Relaxed structures from a DFT study of the asymmetric 61.9° grain boundary (1 -5 5)/(-7 -1 1) (Σ17) in CsCl-type RhAl

They can include metastable forms and reference structures, such as a clean host or a free molecule. Learned potentials proposed many of the starting structures, and made any amorphous part.

A form of the boundary (160 Al and 160 Rh atoms), relaxed in r2SCAN:
320
Lattice="8.4246 0 0.0001 2.1061 15.0409 -0.0028 4.2154 -4.918 34.4041" pbc="T T T"
Al 0 0 0
Al 4.212 0 0
Rh 2.105 1.473 0.233
Rh 6.319 1.473 0.232
Al 4.212 2.942 0.443
Al 8.425 2.943 0.444
Rh 2.105 4.417 0.655
Rh 6.319 4.417 0.655
Al 4.212 5.895 0.851
Al 8.425 5.895 0.854
Rh 2.106 7.372 1.037
Rh 6.319 7.372 1.038
Al 4.213 8.843 1.231
Al 8.424 8.842 1.233
Rh 2.106 10.321 1.419
Rh 6.319 10.323 1.42
Al 4.213 11.795 1.624
Al 8.425 11.795 1.624
Rh 6.319 13.276 1.829
Rh 10.531 13.278 1.832
Al 2.106 -0.279 2.084
Al 6.319 -0.279 2.084
Rh 4.213 1.186 2.309
Rh 8.425 1.187 2.312
Al 2.106 2.652 2.565
Al 6.319 2.652 2.565
Rh 4.213 4.107 2.731
Rh 8.425 4.106 2.738
Al 2.106 5.579 2.946
Al 6.319 5.579 2.946
Rh 4.213 7.076 3.1
Rh 8.425 7.074 3.104
Al 2.107 8.562 3.348
Al 6.319 8.563 3.348
Rh 4.213 10.033 3.482
Rh 8.425 10.035 3.483
Al 6.319 11.514 3.737
Al 10.532 11.511 3.725
Rh 4.219 12.975 3.865
Rh 8.42 12.975 3.866
Al 6.319 14.442 4.16
Al 10.532 14.444 4.161
Rh 2.109 0.883 4.382
Rh 6.317 0.883 4.382
Al 4.213 2.333 4.724
Al 8.425 2.333 4.744
Rh 2.111 3.8 4.869
Rh 6.315 3.8 4.869
Al 4.213 5.243 4.985
Al 8.425 5.233 4.998
Rh 2.109 6.777 5.138
Rh 6.317 6.778 5.138
Al 4.213 8.32 5.418
Al 8.426 8.324 5.414
Rh 6.318 9.77 5.578
Rh 10.532 9.768 5.576
Al 4.217 11.284 5.788
Al 8.422 11.285 5.793
Rh 6.319 12.705 5.937
Rh 10.532 12.679 5.908
Al 4.208 14.083 6.157
Al 8.431 14.082 6.158
Rh 8.426 0.48 6.437
Rh 4.213 0.52 6.454
Al 6.387 1.95 6.947
Al 2.04 1.951 6.946
Rh 4.214 3.499 6.975
Rh 8.426 3.542 6.994
Rh 4.214 6.441 7.089
Rh 8.425 6.458 7.085
Al 2.106 5.039 7.351
Al 6.321 5.038 7.35
Al 6.319 7.946 7.374
Al 10.533 7.945 7.373
Rh 4.215 9.776 7.667
Rh 8.423 9.772 7.667
Rh 2.195 -0.425 8.49
Rh 6.231 -0.425 8.491
Al 4.213 1.546 8.675
Rh 8.426 1.452 8.952
Al 4.213 7.805 9.032
Al 8.427 7.805 9.033
Al 6.32 10.09 9.014
Al 10.532 10.094 9.006
Rh 2.211 3.33 9.196
Rh 6.218 3.33 9.196
Al 4.214 12.051 9.191
Al 8.424 12.051 9.189
Al 4.213 -1.081 9.733
Al 8.425 -0.965 9.659
Rh 4.214 5.486 9.732
Rh 8.425 5.485 9.717
Rh 6.319 7.628 10.225
Rh 10.533 7.628 10.224
Al 2.034 1.122 10.371
Al 6.394 1.122 10.371
Al 8.427 3.184 10.637
Rh 4.212 9.715 10.565
Rh 8.428 9.711 10.564
Al 4.214 3.213 10.749
Rh 6.321 11.727 10.908
Rh 10.531 11.765 10.868
Al 6.325 5.19 11.035
Al 10.527 5.19 11.034
Rh 2.112 -1.268 11.297
Rh 6.315 -1.267 11.297
Al 4.214 7.237 11.631
Al 8.427 7.234 11.63
Rh 4.214 0.805 11.719
Rh 8.426 0.788 11.822
Al 6.32 9.377 11.987
Al 10.532 9.393 11.976
Rh 6.318 2.862 12.202
Rh 10.535 2.863 12.202
Al 4.21 11.453 12.366
Al 8.431 11.452 12.366
Rh 4.214 4.913 12.646
Rh 8.426 4.894 12.62
Al 4.214 -1.552 12.756
Al 8.426 -1.559 12.755
Rh 6.322 6.973 13.078
Rh 10.531 6.974 13.075
Al 2.122 0.48 13.204
Al 6.306 0.48 13.204
Rh 4.212 9.066 13.45
Rh 8.428 9.066 13.449
Al 4.214 2.541 13.632
Al 8.426 2.55 13.639
Rh 6.32 11.126 13.872
Rh 10.533 11.13 13.864
Al 6.322 4.623 14.064
Al 10.531 4.624 14.063
Rh 2.11 -1.86 14.258
Rh 6.319 -1.861 14.259
Al 4.214 6.689 14.504
Al 8.427 6.683 14.495
Rh 4.214 0.189 14.694
Rh 8.427 0.189 14.697
Al 6.321 8.756 14.902
Al 10.532 8.755 14.9
Rh 6.318 2.252 15.108
Rh 10.535 2.253 15.108
Al 4.215 10.822 15.315
Al 8.425 10.821 15.315
Rh 4.215 4.319 15.533
Rh 8.427 4.319 15.53
Al 4.214 -2.161 15.73
Al 8.426 -2.16 15.727
Rh 6.321 6.388 15.971
Rh 10.532 6.388 15.969
Al 6.321 -0.104 16.148
Al 10.532 -0.105 16.147
Rh 4.214 8.459 16.369
Rh 8.427 8.458 16.368
Al 4.214 1.956 16.566
Al 8.426 1.955 16.564
Rh 6.32 10.52 16.787
Rh 10.532 10.521 16.78
Al 6.319 4.023 16.984
Al 10.533 4.024 16.984
Rh 4.214 12.579 17.199
Rh 8.426 12.579 17.199
Al 4.213 6.099 17.417
Al 8.427 6.1 17.417
Rh 4.214 -0.399 17.621
Rh 8.426 -0.397 17.614
Al 6.32 8.167 17.838
Al 10.532 8.167 17.836
Rh 6.319 1.665 18.033
Rh 10.532 1.664 18.032
Al 4.214 10.228 18.255
Al 8.426 10.227 18.254
Rh 4.214 3.735 18.433
Rh 8.425 3.735 18.43
Al 6.32 12.282 18.674
Al 10.532 12.284 18.671
Rh 6.319 5.804 18.872
Rh 10.531 5.803 18.868
Al 6.321 -0.698 19.087
Al 10.531 -0.699 19.086
Rh 4.211 7.87 19.293
Rh 8.428 7.87 19.294
Al 4.214 1.367 19.501
Al 8.425 1.367 19.499
Rh 6.319 9.934 19.704
Rh 10.532 9.934 19.707
Al 6.319 3.44 19.906
Al 10.532 3.434 19.898
Rh 8.427 11.983 20.143
Rh 12.636 11.983 20.143
Al 4.215 5.499 20.338
Al 8.424 5.5 20.337
Rh 4.213 -1.007 20.538
Rh 8.426 -1.003 20.53
Al 6.32 7.573 20.763
Al 10.532 7.581 20.77
Rh 6.318 1.057 20.953
Rh 10.534 1.057 20.952
Al 8.44 9.643 21.197
Al 12.624 9.643 21.197
Rh 4.215 3.149 21.326
Rh 8.424 3.15 21.324
Al 6.32 11.681 21.646
Al 10.532 11.675 21.646
Rh 6.32 5.229 21.782
Rh 10.532 5.21 21.755
Al 6.315 -1.329 22.035
Al 10.537 -1.33 22.035
Rh 4.212 7.26 22.199
Rh 8.428 7.261 22.2
Al 4.214 0.73 22.425
Al 8.426 0.746 22.414
Rh 6.32 9.335 22.58
Rh 10.532 9.318 22.682
Al 6.319 2.889 22.771
Al 10.533 2.886 22.771
Rh 8.431 11.39 23.104
Rh 12.634 11.391 23.104
Al 4.219 4.933 23.367
Al 8.421 4.933 23.367
Rh 4.215 -1.642 23.533
Rh 8.425 -1.604 23.493
Al 10.532 6.91 23.652
Rh 6.318 0.412 23.837
Rh 10.534 0.408 23.837
Al 6.319 6.939 23.764
Al 8.352 9.001 24.03
Al 12.712 9.001 24.03
Rh 4.213 2.494 24.177
Rh 8.427 2.495 24.176
Rh 6.321 4.638 24.684
Rh 10.532 4.637 24.669
Al 6.321 11.087 24.743
Al 10.533 11.204 24.668
Al 6.322 -1.928 25.213
Al 10.532 -1.929 25.21
Rh 8.528 6.793 25.205
Rh 12.536 6.793 25.205
Al 4.214 0.029 25.395
Al 8.426 0.033 25.387
Al 6.319 2.318 25.369
Al 10.533 2.318 25.37
Rh 6.32 8.671 25.449
Al 10.533 8.577 25.726
Rh 8.515 10.548 25.91
Rh 12.551 10.548 25.911
Rh 10.531 0.347 26.734
Rh 6.323 0.351 26.735
Al 4.213 2.177 27.028
Al 8.427 2.177 27.027
Al 8.425 5.085 27.051
Al 12.64 5.084 27.051
Rh 6.321 3.665 27.316
Rh 10.532 3.682 27.312
Rh 6.32 6.581 27.407
Rh 10.532 6.624 27.426
Al 8.359 8.173 27.455
Al 12.706 8.172 27.455
Rh 10.533 9.603 27.947
Rh 6.32 9.642 27.964
Al 6.315 -3.959 28.243
Al 10.538 -3.96 28.244
Rh 4.214 -2.557 28.494
Rh 8.427 -2.582 28.465
Al 6.324 -1.163 28.608
Al 10.529 -1.161 28.613
Rh 4.214 0.355 28.826
Rh 8.428 0.353 28.824
Al 6.32 1.799 28.987
Al 10.534 1.803 28.983
Rh 8.429 3.345 29.264
Rh 12.637 3.346 29.264
Al 6.321 4.89 29.403
Al 10.533 4.88 29.416
Rh 8.431 6.323 29.533
Rh 12.635 6.323 29.533
Al 6.321 7.79 29.658
Al 10.533 7.79 29.677
Rh 8.429 9.24 30.019
Rh 12.637 9.24 30.019
Al 4.214 -4.321 30.241
Al 8.427 -4.319 30.241
Rh 6.326 -2.852 30.536
Rh 10.528 -2.852 30.537
Al 4.214 -1.388 30.676
Al 8.427 -1.391 30.664
Rh 6.321 0.088 30.919
Rh 10.533 0.09 30.919
Al 8.427 1.56 31.053
Al 12.639 1.561 31.053
Rh 6.321 3.048 31.297
Rh 10.534 3.046 31.302
Al 8.427 4.544 31.456
Al 12.64 4.544 31.456
Rh 6.321 6.017 31.663
Rh 10.533 6.016 31.671
Al 8.427 7.471 31.837
Al 12.64 7.471 31.837
Rh 6.321 8.936 32.089
Rh 10.533 8.937 32.092
Al 8.427 10.402 32.317
Al 12.64 10.402 32.318
Rh 4.215 -3.155 32.569
Rh 8.427 -3.153 32.573
Al 6.321 -1.673 32.777
Al 10.533 -1.672 32.777
Rh 8.427 -0.2 32.981
Rh 12.64 -0.198 32.983
Al 6.322 1.281 33.168
Al 10.533 1.28 33.17
Rh 8.427 2.751 33.364
Rh 12.64 2.751 33.364
Al 6.321 4.228 33.547
Al 10.534 4.228 33.55
Rh 8.427 5.706 33.746
Rh 12.641 5.706 33.746
Al 6.321 7.18 33.958
Al 10.534 7.181 33.958
Rh 8.427 8.65 34.169
Rh 12.641 8.65 34.169

A form of the boundary (160 Al and 160 Rh atoms), relaxed in r2SCAN:
320
Lattice="8.4246 0 0.0015 2.1061 15.0409 -0.0038 4.2106 -4.901 34.3701" pbc="T T T"
Al 0 0 0
Al 4.212 0 0
Rh 2.1 1.471 0.244
Rh 6.324 1.473 0.244
Al 8.425 2.937 0.45
Al 4.212 2.941 0.454
Rh 2.107 4.415 0.662
Rh 6.318 4.417 0.663
Al 4.213 5.895 0.854
Al 8.424 5.893 0.856
Rh 2.106 7.371 1.039
Rh 6.319 7.374 1.041
Al 4.211 8.847 1.236
Al 8.427 8.847 1.239
Rh 2.106 10.326 1.417
Rh 6.319 10.323 1.425
Al 4.213 11.797 1.618
Al 8.425 11.799 1.618
Rh 6.319 13.278 1.804
Rh 10.531 13.275 1.838
Al 2.105 -0.285 2.082
Al 6.32 -0.284 2.082
Rh 4.212 1.18 2.319
Rh 8.425 1.178 2.322
Al 2.102 2.64 2.575
Al 6.323 2.641 2.576
Rh 4.213 4.101 2.736
Rh 8.424 4.102 2.741
Al 2.106 5.576 2.946
Al 6.319 5.578 2.949
Rh 4.213 7.079 3.102
Rh 8.424 7.078 3.105
Al 2.106 8.564 3.346
Al 6.319 8.576 3.355
Rh 4.203 10.048 3.488
Rh 8.435 10.051 3.488
Al 6.318 11.523 3.733
Al 10.532 11.544 3.776
Rh 4.209 12.972 3.857
Rh 8.428 12.973 3.857
Al 6.319 14.427 4.155
Al 10.531 14.389 4.202
Rh 2.098 0.857 4.39
Rh 6.327 0.861 4.391
Al 4.214 2.311 4.731
Al 8.424 2.324 4.753
Rh 2.111 3.784 4.869
Rh 6.315 3.793 4.871
Al 4.211 5.234 4.984
Al 8.427 5.228 4.999
Rh 2.109 6.766 5.134
Rh 6.317 6.78 5.138
Al 4.222 8.333 5.413
Al 8.417 8.339 5.406
Rh 6.318 9.793 5.575
Rh 10.533 9.769 5.571
Al 4.136 11.332 5.786
Al 8.502 11.334 5.788
Rh 6.319 12.703 5.922
Al 4.127 14.022 6.144
Al 8.508 14.026 6.143
Rh 4.212 0.492 6.447
Rh 8.426 0.459 6.436
Al 2.041 1.943 6.934
Al 6.384 1.942 6.934
Rh 4.215 3.486 6.978
Rh 8.423 3.559 7.002
Rh 4.213 6.444 7.077
Rh 8.426 6.474 7.076
Al 2.107 5.041 7.332
Al 6.32 5.051 7.344
Al 10.534 7.935 7.365
Al 6.318 7.975 7.353
Rh 4.199 9.816 7.654
Rh 8.443 9.814 7.652
Rh 10.535 12.268 7.752
Rh 2.182 -0.448 8.458
Rh 6.243 -0.447 8.458
Al 4.214 1.522 8.656
Rh 8.425 1.45 8.936
Al 4.224 7.824 9.01
Al 8.417 7.83 9.014
Al 6.321 10.097 8.99
Al 10.533 10.079 9.033
Rh 2.201 3.337 9.181
Rh 6.227 3.337 9.182
Al 4.211 12.057 9.194
Al 8.43 12.058 9.191
Al 8.425 -0.971 9.64
Al 4.213 -1.062 9.723
Rh 4.214 5.495 9.714
Rh 8.427 5.501 9.701
Rh 6.319 7.634 10.212
Rh 10.535 7.642 10.198
Al 2.038 1.118 10.344
Al 6.39 1.118 10.345
Al 8.427 3.19 10.62
Rh 4.218 9.718 10.562
Rh 8.424 9.717 10.563
Al 4.214 3.215 10.723
Rh 6.321 11.738 10.879
Rh 10.532 11.771 10.889
Al 6.325 5.195 11.019
Al 10.528 5.196 11.017
Rh 2.115 -1.259 11.292
Rh 6.313 -1.259 11.292
Al 4.213 7.24 11.614
Al 8.428 7.238 11.614
Rh 4.214 0.812 11.708
Rh 8.427 0.79 11.802
Al 6.321 9.382 11.979
Al 10.533 9.393 11.966
Rh 6.319 2.865 12.183
Rh 10.535 2.866 12.182
Al 4.217 11.461 12.356
Al 8.424 11.461 12.357
Rh 4.214 4.916 12.628
Rh 8.427 4.9 12.605
Al 4.215 -1.546 12.745
Al 8.426 -1.546 12.748
Rh 6.322 6.977 13.063
Rh 10.532 6.98 13.055
Al 2.121 0.491 13.191
Al 6.308 0.491 13.191
Rh 4.213 9.069 13.44
Rh 8.428 9.069 13.439
Al 4.214 2.549 13.616
Al 8.427 2.554 13.619
Rh 10.533 11.137 13.843
Rh 6.32 11.133 13.856
Al 6.322 4.627 14.047
Al 10.532 4.628 14.045
Rh 2.111 -1.853 14.249
Rh 6.318 -1.853 14.25
Al 4.215 6.693 14.487
Al 8.427 6.687 14.48
Rh 4.215 0.197 14.681
Rh 8.427 0.197 14.684
Al 6.322 8.761 14.889
Al 10.532 8.761 14.885
Rh 6.319 2.26 15.093
Rh 10.535 2.261 15.093
Al 4.215 10.828 15.3
Al 8.426 10.827 15.3
Rh 4.215 4.326 15.519
Rh 8.427 4.325 15.514
Al 4.215 -2.154 15.718
Al 8.427 -2.152 15.712
Rh 6.321 6.393 15.956
Rh 10.533 6.394 15.951
Al 6.321 -0.096 16.135
Al 10.533 -0.096 16.134
Rh 4.214 8.464 16.355
Rh 8.428 8.464 16.354
Al 8.426 1.964 16.549
Al 4.215 1.964 16.552
Rh 6.321 10.527 16.771
Rh 10.533 10.529 16.761
Al 6.32 4.031 16.97
Al 10.534 4.032 16.969
Rh 4.214 12.586 17.18
Rh 8.427 12.586 17.18
Al 4.207 6.108 17.398
Al 8.422 6.109 17.398
Rh 4.208 -0.389 17.607
Rh 8.421 -0.387 17.596
Al 6.315 8.176 17.819
Al 10.526 8.176 17.816
Rh 6.313 1.676 18.014
Rh 10.527 1.676 18.013
Al 4.208 10.236 18.234
Al 8.421 10.235 18.233
Rh 4.209 3.746 18.417
Rh 8.42 3.747 18.412
Al 10.527 12.294 18.65
Al 6.314 12.292 18.656
Rh 10.527 5.814 18.849
Rh 6.314 5.815 18.854
Al 6.315 -0.687 19.068
Al 10.526 -0.688 19.067
Rh 4.206 7.879 19.275
Rh 8.423 7.88 19.275
Al 4.209 1.379 19.483
Al 8.42 1.379 19.478
Rh 6.314 9.943 19.684
Rh 10.526 9.943 19.687
Al 10.527 3.447 19.88
Al 6.314 3.453 19.888
Rh 8.423 11.992 20.118
Rh 12.63 11.992 20.119
Al 4.21 5.512 20.323
Al 8.419 5.513 20.321
Rh 4.208 -0.997 20.524
Rh 8.421 -0.993 20.512
Al 6.314 7.586 20.749
Al 10.527 7.591 20.752
Rh 6.313 1.071 20.929
Rh 10.529 1.07 20.928
Al 8.433 9.649 21.176
Al 12.621 9.649 21.176
Rh 4.209 3.16 21.312
Rh 8.419 3.162 21.305
Al 6.315 11.686 21.62
Al 10.527 11.686 21.623
Rh 10.527 5.224 21.739
Rh 6.314 5.24 21.763
Al 6.317 -1.321 22.011
Al 10.524 -1.321 22.012
Rh 4.207 7.274 22.186
Rh 8.423 7.274 22.185
Al 4.208 0.747 22.401
Al 8.421 0.758 22.389
Rh 6.314 9.35 22.566
Rh 10.527 9.328 22.659
Al 6.313 2.902 22.754
Al 10.528 2.9 22.754
Rh 8.428 11.399 23.076
Rh 12.626 11.399 23.076
Al 8.416 4.945 23.349
Al 4.213 4.944 23.351
Rh 4.209 -1.631 23.479
Rh 8.42 -1.598 23.489
Al 10.527 6.925 23.645
Al 6.314 6.95 23.748
Rh 6.318 0.423 23.805
Rh 10.524 0.422 23.806
Al 8.351 9.022 24.023
Al 12.703 9.022 24.024
Rh 4.206 2.498 24.17
Rh 8.423 2.506 24.155
Al 10.528 11.202 24.645
Rh 6.314 4.639 24.667
Rh 10.527 4.645 24.654
Al 6.316 11.11 24.728
Al 6.311 -1.918 25.176
Al 10.53 -1.917 25.173
Rh 8.514 6.802 25.186
Rh 12.54 6.803 25.187
Al 4.209 0.061 25.335
Al 8.42 0.043 25.378
Al 6.325 2.31 25.354
Al 10.517 2.316 25.358
Rh 6.316 8.69 25.432
Al 10.528 8.618 25.712
Rh 8.499 10.587 25.909
Rh 12.56 10.588 25.91
Rh 4.206 -2.128 26.616
Rh 6.298 0.326 26.716
Rh 10.542 0.324 26.714
Al 4.208 2.205 27.002
Al 8.423 2.165 27.015
Al 8.421 5.089 27.024
Al 12.635 5.099 27.036
Rh 6.316 3.666 27.292
Rh 10.529 3.696 27.291
Rh 6.318 6.581 27.366
Rh 10.526 6.654 27.39
Al 8.357 8.198 27.434
Al 12.7 8.197 27.434
Rh 10.529 9.648 27.921
Rh 6.315 9.681 27.931
Al 6.233 -3.886 28.225
Al 10.614 -3.882 28.224
Rh 8.423 -2.563 28.446
Al 6.239 -1.195 28.58
Al 10.605 -1.192 28.582
Rh 8.423 0.347 28.793
Rh 4.209 0.371 28.796
Al 6.325 1.8 28.962
Al 10.52 1.807 28.955
Rh 8.424 3.36 29.23
Rh 12.632 3.373 29.234
Al 6.315 4.911 29.369
Al 10.53 4.906 29.384
Rh 8.427 6.347 29.497
Rh 12.63 6.356 29.499
Al 6.317 7.816 29.615
Al 10.527 7.829 29.637
Rh 8.414 9.279 29.977
Rh 12.643 9.283 29.978
Al 8.422 -4.287 30.213
Al 4.21 -4.249 30.166
Rh 6.313 -2.833 30.51
Rh 10.532 -2.832 30.511
Al 4.21 -1.404 30.591
Al 8.423 -1.383 30.635
Rh 6.306 0.089 30.88
Rh 10.539 0.092 30.88
Al 8.422 1.564 31.013
Al 12.635 1.576 31.022
Rh 6.317 3.062 31.263
Rh 10.528 3.061 31.266
Al 8.422 4.562 31.419
Al 12.635 4.564 31.422
Rh 6.317 6.038 31.627
Rh 10.528 6.039 31.632
Al 8.419 7.498 31.791
Al 12.639 7.5 31.793
Rh 6.317 8.962 32.046
Rh 10.529 8.96 32.049
Al 8.421 10.424 32.286
Al 12.636 10.425 32.286
Rh 4.211 -3.135 32.529
Rh 8.423 -3.138 32.563
Al 6.317 -1.659 32.75
Al 10.529 -1.658 32.749
Rh 8.422 -0.183 32.943
Rh 12.635 -0.186 32.95
Al 6.315 1.293 33.129
Al 10.531 1.293 33.132
Rh 8.422 2.766 33.327
Rh 12.636 2.769 33.329
Al 6.317 4.247 33.512
Al 10.528 4.245 33.514
Rh 8.423 5.723 33.705
Rh 12.635 5.725 33.706
Al 6.317 7.203 33.918
Al 10.529 7.199 33.914
Rh 8.417 8.667 34.123
Rh 12.641 8.669 34.124
